Relaxed structures: P42/mnm MgF2(100) on Fm-3m NaF(100)

3 cells of MgF2(100) on 4 of NaF(100), with [010] along [001]; the film is strained by +0.1% and −0.9% in the plane and +0.6% along its normal. The learned potential PET-MAD placed the film on the substrate, for up to three pairs of terminations. DFT then relaxed up to 6 Å on each side of the interface, with the rest of the substrate held and the rest of the film rigid, and the same atoms of each slab alone.

The interface (80 F, 24 Mg and 32 Na atoms), relaxed in r2SCAN+rVV10:
136
Lattice="3.2144 3.2144 0 -6.4288 6.4288 0 0 0 50.4" pbc="T T F"
F -3.212 3.213 7.008
F 0.002 3.213 7.008
Na -1.607 4.819 7.044
Na 1.608 4.819 7.044
F -6.427 6.427 7.008
F -3.212 6.427 7.008
Na -4.821 8.033 7.044
Na -1.607 8.033 7.044
F -1.6 1.611 9.325
Na -3.209 3.217 9.319
Na 0.006 3.217 9.319
F -4.814 4.825 9.325
F -1.6 4.825 9.325
Na -6.423 6.432 9.319
Na -3.209 6.432 9.319
F -4.814 8.04 9.325
F 0 0 11.613
Na -1.607 1.607 11.613
Na 1.607 1.607 11.613
F -3.214 3.214 11.613
F 0 3.214 11.613
Na -4.822 4.822 11.613
Na -1.607 4.822 11.613
F -3.214 6.429 11.613
Na 0 0 13.886
F -1.607 1.607 13.886
F 1.607 1.607 13.886
Na -3.214 3.214 13.886
Na 0 3.214 13.886
F -4.822 4.822 13.886
F -1.607 4.822 13.886
Na -3.214 6.429 13.886
F 0 0 16.159
Na -1.607 1.607 16.159
Na 1.607 1.607 16.159
F -3.214 3.214 16.159
F 0 3.214 16.159
Na -4.822 4.822 16.159
Na -1.607 4.822 16.159
F -3.214 6.429 16.159
F -1.613 1.617 18.439
Na 0.006 3.213 18.45
F -4.81 4.82 18.441
F -1.6 4.834 18.432
Na -3.215 6.443 18.448
Na 0.004 0.004 18.453
F 1.615 1.615 18.454
Na -3.207 3.223 18.451
F -0.039 3.246 20.746
Na -4.828 4.832 20.721
Na -1.586 4.842 20.664
Na 1.609 4.811 20.713
F -6.407 6.447 20.722
Na 1.623 1.633 20.783
F -3.196 3.242 20.821
F -3.178 6.399 20.755
F 1.543 4.806 22.875
F -1.61 8.002 22.902
Na 0.025 0.036 23.131
F 1.647 1.661 23.051
Na -0.033 3.182 23.078
Na -3.242 6.427 23.056
Na -3.177 3.26 23.337
F -1.429 4.934 24.018
F -1.295 2.632 25.264
F -3.649 4.806 25.328
F -5.724 6.902 25.359
Mg -1.836 4.383 25.927
Mg 0.2 2.093 26.28
Mg -4.131 6.364 26.289
F -0.053 3.978 26.924
F -2.243 6.145 26.916
F -4.385 8.229 26.998
F -2.775 3.416 27.577
F -0.663 1.213 27.729
F -4.99 5.532 27.753
Mg 0.778 4.877 28.467
Mg -1.328 6.968 28.466
Mg -3.535 9.096 28.565
F -0.958 5.239 29.347
F 1.147 3.097 29.366
F -3.111 7.343 29.367
F -1.501 2.566 29.943
F -3.636 4.694 29.944
F -5.791 6.84 29.975
Mg 0.235 2.149 30.828
Mg -1.908 4.292 30.828
Mg -4.051 6.435 30.828
F -0.203 3.855 31.738
F -2.346 5.998 31.738
F -4.489 8.141 31.738
F -0.739 1.176 32.224
F -2.881 3.319 32.224
F -5.024 5.462 32.224
Mg 0.77 4.828 33.134
Mg -1.373 6.971 33.134
Mg -3.516 9.114 33.134
F 1.208 3.122 34.044
F -0.935 5.265 34.044
F -3.078 7.408 34.044
F -1.471 2.586 34.53
F -3.614 4.729 34.53
F -5.757 6.872 34.53
Mg 0.235 2.149 35.44
Mg -1.908 4.292 35.44
Mg -4.051 6.435 35.44
F -0.203 3.855 36.35
F -2.346 5.998 36.35
F -4.489 8.141 36.35
F -0.739 1.176 36.836
F -2.881 3.319 36.836
F -5.024 5.462 36.836
Mg 0.77 4.828 37.746
Mg -1.373 6.971 37.746
Mg -3.516 9.114 37.746
F 1.192 3.106 38.642
F -0.951 5.249 38.642
F -3.094 7.392 38.642
F -1.491 2.566 39.181
F -3.634 4.709 39.181
F -5.777 6.852 39.181
Mg 0.237 2.152 40.067
Mg -1.905 4.295 40.067
Mg -4.048 6.438 40.067
F -0.158 3.898 40.936
F -2.301 6.04 40.936
F -4.444 8.183 40.936
F -0.654 1.261 41.574
F -2.797 3.404 41.574
F -4.94 5.546 41.574
Mg 0.732 4.788 42.415
Mg -1.411 6.931 42.415
Mg -3.554 9.074 42.415
F 1.373 3.286 43.392
F -0.77 5.429 43.392
F -2.913 7.571 43.392

The strained slab of P42/mnm MgF2(100) alone (48 F and 24 Mg atoms), relaxed in r2SCAN+rVV10:
72
Lattice="3.2144 3.2144 0 -6.4288 6.4288 0 0 0 32" pbc="T T F"
F -1.32 2.738 6.915
F -3.463 4.88 6.915
F -5.606 7.023 6.915
Mg 0.196 2.11 7.868
Mg -1.947 4.253 7.868
Mg -4.09 6.396 7.868
F -0.115 3.942 8.708
F -2.258 6.085 8.708
F -4.401 8.228 8.708
F -0.692 1.222 9.351
F -2.835 3.365 9.351
F -4.978 5.508 9.351
Mg 0.776 4.833 10.211
Mg -1.367 6.976 10.211
Mg -3.51 9.119 10.211
F 1.188 3.103 11.101
F -0.955 5.246 11.101
F -3.098 7.389 11.101
F -1.487 2.57 11.646
F -3.63 4.713 11.646
F -5.773 6.856 11.646
Mg 0.235 2.149 12.541
Mg -1.908 4.292 12.541
Mg -4.051 6.435 12.541
F -0.203 3.855 13.451
F -2.346 5.998 13.451
F -4.489 8.141 13.451
F -0.739 1.176 13.937
F -2.881 3.319 13.937
F -5.024 5.462 13.937
Mg 0.77 4.828 14.847
Mg -1.373 6.971 14.847
Mg -3.516 9.114 14.847
F 1.208 3.122 15.757
F -0.935 5.265 15.757
F -3.078 7.408 15.757
F -1.471 2.586 16.243
F -3.614 4.729 16.243
F -5.757 6.872 16.243
Mg 0.235 2.149 17.153
Mg -1.908 4.292 17.153
Mg -4.051 6.435 17.153
F -0.203 3.855 18.062
F -2.346 5.998 18.062
F -4.489 8.141 18.062
F -0.739 1.176 18.549
F -2.881 3.319 18.549
F -5.024 5.462 18.549
Mg 0.77 4.828 19.459
Mg -1.373 6.971 19.459
Mg -3.516 9.114 19.459
F 1.192 3.106 20.355
F -0.951 5.249 20.355
F -3.094 7.392 20.355
F -1.491 2.566 20.894
F -3.634 4.709 20.894
F -5.777 6.852 20.894
Mg 0.237 2.152 21.78
Mg -1.905 4.295 21.78
Mg -4.048 6.438 21.78
F -0.158 3.898 22.649
F -2.301 6.04 22.649
F -4.444 8.183 22.649
F -0.654 1.261 23.287
F -2.797 3.404 23.287
F -4.94 5.546 23.287
Mg 0.732 4.788 24.128
Mg -1.411 6.931 24.128
Mg -3.554 9.074 24.128
F 1.373 3.286 25.105
F -0.77 5.429 25.105
F -2.913 7.571 25.105
